Relaxed point defects in SiO2 (P3221)

Each is one defect in a periodic cell, named by the atoms that it adds and removes. Nearby atoms may have rearranged, and its site needn't be the most stable one. Unless it was free, the lattice is the bulk crystal's, which may come from another functional.

One interstitial He atom (HeO12Si6), relaxed in PBEsol with the lattice free:
19
Lattice="2.5038 4.3367 0 0.0202 -8.685 -0.0687 0.1107 17.2829 -10.7807" pbc="T T T"
O 0.448 15.316 -10.251
O 0.445 10.297 -9.792
Si 1.578 15.159 -9.099
O 1.849 7.917 -8.477
He 1.935 11.806 -8.213
O 1.113 14.124 -7.949
Si 2.513 8.837 -7.327
O 1.373 9.761 -6.634
O 0.71 3.6 -6.175
Si 1.223 2.202 -5.542
O 0.136 6.808 -4.768
O 0.148 1.678 -4.448
Si 1.239 6.284 -3.701
O 0.757 4.889 -3.035
O 1.43 -1.282 -2.61
Si 2.397 -0.167 -1.944
O 1.457 0.922 -1.197
O 0.899 -5.197 -0.877
Si 1.374 2.115 -0.104
